Relaxed structures from a DFT study of these cases:
- the reaction NH2* + CF3COOH → O2CCF3* + NH3 on amorphous Si3N4 with 4.3 NH2 and 4.3 NH per nm²
- the reaction CF3COOH → O2CCF3* + H* (opening one of the surface's Si-N bonds) on amorphous Si3N4 with 4.3 NH2 and 4.3 NH per nm²
- the reaction CF3COOH → C2O2F3* + H* on amorphous Si3N4 with 4.3 NH2 and 4.3 NH per nm²
- CF3COOH adsorbed on amorphous Si3N4 with 4.3 NH2 and 4.3 NH per nm²

They can include metastable forms and reference structures, such as a clean host or a free molecule. Learned potentials proposed many of the starting structures, and made any amorphous part.

A slab (C2F3H29N46O2Si31), relaxed in r2SCAN+rVV10 with the first 39 atoms held:
113
Lattice="10.7284 0 0 0.5929 10.8538 0 0 0 27.5" pbc="T T F"
H 2.188 4.547 6
H 5.754 2.33 6.18
H 10.494 4.261 6.169
H 3.997 7.335 6.398
H 6.981 8.052 6.417
H 3.483 2.948 6.589
H 6.258 10.457 6.727
H 5.228 4.859 6.786
Si 1.007 4.577 6.898
H 1.956 8.568 7.009
H 10.335 1.802 7.178
N 3.734 6.919 7.282
Si 5.192 1.868 7.478
N 3.711 2.662 7.536
N 8.811 6.255 7.483
H 2.967 10.382 7.474
N 5.474 0.144 7.553
H 8.732 0.884 7.605
H 11.187 8.916 7.608
N 0.959 6.191 7.706
Si 7.428 7.49 7.714
N 8.138 0.096 7.828
Si 4.791 5.75 7.882
Si 2.231 7.385 7.867
N 10.335 8.554 8.019
N 1.193 3.546 8.275
Si 10.277 6.88 8.401
N 3.258 10.443 8.433
Si 10.619 2.415 8.501
N 6.178 6.616 8.522
Si 6.697 0.455 8.707
N 6.376 2.136 8.839
Si 2.889 3.427 8.774
Si 9.291 9.658 8.783
Si 8.696 4.95 8.914
N 7.897 8.588 8.904
N 9.094 3.269 8.985
N 3.942 4.813 9.137
N 2.371 7.853 9.543
Si 2.264 0.794 9.614
N 0.54 1.137 9.563
Si 3.487 9.26 9.631
Si 7.5 3.028 9.839
N 9.803 5.964 9.785
N 7.275 4.74 9.892
N 3.082 2.257 9.989
N 4.981 8.631 10.007
Si 6.642 8.915 10.043
Si 6.426 6.201 10.217
N 7.102 10.53 10.344
N 9.64 10.518 10.318
Si 3.922 5.098 10.826
N 3.426 10.561 10.808
Si 10.524 0.255 10.889
Si 1.959 7.069 11.109
N 7.043 7.587 11.097
N 5.012 6.287 11.246
N 2.296 5.344 11.291
Si 10.025 5.75 11.444
N 7.808 2.459 11.456
Si 8.418 10.344 11.517
Si 3.677 2.445 11.605
N 4.638 3.796 11.592
Si 4.705 7.945 11.622
N 0.962 9.671 11.604
N 10.515 4.116 11.813
N 11.104 7.05 11.774
N 3.034 7.99 12.148
N 4.755 1.267 12.223
N 10.493 1.349 12.271
Si 9.434 2.769 12.273
Si 4.393 10.709 12.257
Si 1.438 4.238 12.371
Si 10.627 8.578 12.433
N 8.948 8.866 12.383
N 2.224 2.692 12.544
H 5.117 3.988 12.471
N 8.712 6.019 12.504
Si 6.459 1.791 12.56
Si 7.908 7.51 12.557
N 5.268 9.279 12.589
Si 2.142 9.359 12.835
N 7.401 0.406 12.905
Si 1.307 1.377 13.153
H 8.555 5.317 13.216
N 2.939 10.829 13.304
H 5.661 9.107 13.508
H 7.838 10.694 13.727
N 6.192 2.925 13.794
N 9.067 3.215 13.908
N 0.855 8.833 13.876
N 1.364 4.747 14.037
N 7.036 7.603 14.043
H 6.949 3.488 14.145
H 1.014 5.684 14.201
H 5.421 2.789 14.45
H 9.802 3.738 14.368
H 6.543 6.788 14.381
H 8.637 2.548 14.534
H 2.241 4.633 14.537
H 0.948 8.208 14.663
H 7.479 8.078 14.816
N 0.888 1.757 14.881
H 0.883 2.775 15.007
H 10.703 1.392 15.138
F 6.021 10.748 15.288
O 3.853 2.442 15.443
H 1.646 1.342 15.586
C 3.738 1.383 16.074
C 5.058 0.621 16.39
O 2.696 0.798 16.453
F 6.082 1.448 16.657
F 5.551 10.613 17.401

A slab (C2F3H29N46O2Si31), relaxed in r2SCAN+rVV10 with the first 39 atoms held:
113
Lattice="10.7284 0 0 0.5929 10.8538 0 0 0 27.5" pbc="T T F"
H 2.188 4.547 6
H 5.754 2.33 6.18
H 10.494 4.26 6.169
H 3.997 7.335 6.398
H 6.981 8.052 6.418
H 3.483 2.948 6.589
H 6.258 10.457 6.727
H 5.228 4.858 6.786
Si 1.007 4.578 6.898
H 1.956 8.568 7.009
H 10.335 1.802 7.178
N 3.734 6.919 7.282
Si 5.192 1.868 7.478
N 3.711 2.662 7.536
N 8.811 6.255 7.483
H 2.967 10.382 7.474
N 5.474 0.144 7.553
H 8.732 0.884 7.606
H 11.187 8.916 7.608
N 0.959 6.191 7.706
Si 7.428 7.49 7.714
N 8.138 0.096 7.828
Si 4.791 5.75 7.882
Si 2.231 7.385 7.867
N 10.335 8.554 8.019
N 1.193 3.546 8.275
Si 10.277 6.88 8.401
N 3.258 10.443 8.433
Si 10.619 2.415 8.501
N 6.178 6.616 8.522
Si 6.696 0.455 8.708
N 6.376 2.136 8.839
Si 2.89 3.427 8.774
Si 9.291 9.658 8.783
Si 8.696 4.95 8.914
N 7.897 8.588 8.904
N 9.094 3.269 8.985
N 3.942 4.813 9.137
N 2.371 7.853 9.543
Si 2.257 0.79 9.621
N 0.538 1.142 9.563
Si 3.491 9.257 9.625
Si 7.494 3.031 9.844
N 9.804 5.95 9.786
N 7.272 4.743 9.886
N 3.081 2.25 9.988
N 4.982 8.63 10.004
Si 6.642 8.918 10.041
Si 6.427 6.201 10.22
N 7.096 10.535 10.338
N 9.639 10.534 10.316
Si 3.932 5.085 10.823
N 3.405 10.542 10.822
Si 10.506 0.307 10.9
Si 1.976 7.048 11.082
N 7.019 7.597 11.112
N 5.011 6.28 11.244
N 2.309 5.339 11.282
N 7.784 2.471 11.466
Si 10.026 5.74 11.453
Si 8.407 10.358 11.513
Si 3.656 2.448 11.613
N 4.647 3.782 11.584
Si 4.73 7.94 11.621
N 0.94 9.711 11.624
N 11.108 7.07 11.694
N 10.524 4.124 11.877
N 3.031 7.978 12.135
N 4.733 1.267 12.239
N 10.481 1.368 12.281
Si 9.418 2.777 12.313
Si 10.6 8.565 12.303
N 8.95 8.869 12.335
Si 4.376 10.711 12.279
Si 1.459 4.273 12.406
H 5.107 3.98 12.473
N 8.704 6.021 12.496
Si 6.446 1.777 12.554
N 2.229 2.708 12.561
Si 7.906 7.515 12.572
N 5.243 9.277 12.606
Si 2.181 9.377 12.753
N 7.357 0.381 12.9
Si 1.271 1.435 13.248
H 8.666 5.389 13.29
N 2.912 10.826 13.323
H 5.73 9.107 13.481
N 6.166 2.918 13.803
H 7.935 10.711 13.773
N 8.992 3.171 13.945
N 1.486 5.126 13.919
N 0.875 8.658 13.857
H 2.397 5.513 14.142
N 7.083 7.656 14.061
H 6.949 3.443 14.167
H 1.055 7.752 14.29
H 8.519 2.417 14.434
H 5.519 2.646 14.528
H 9.847 3.324 14.476
H 6.702 6.832 14.503
H 11.197 9.33 14.565
H 1.169 4.585 14.715
H 7.52 8.276 14.742
N 0.838 1.953 14.824
H 0.214 1.312 15.317
H 1.649 2.105 15.413
O 8.363 9.83 15.497
O 10.524 10.486 15.576
C 9.312 10.528 15.882
F 7.332 1.564 16.36
C 8.317 0.794 16.889
F 9.327 1.624 17.195
F 7.851 0.279 18.033
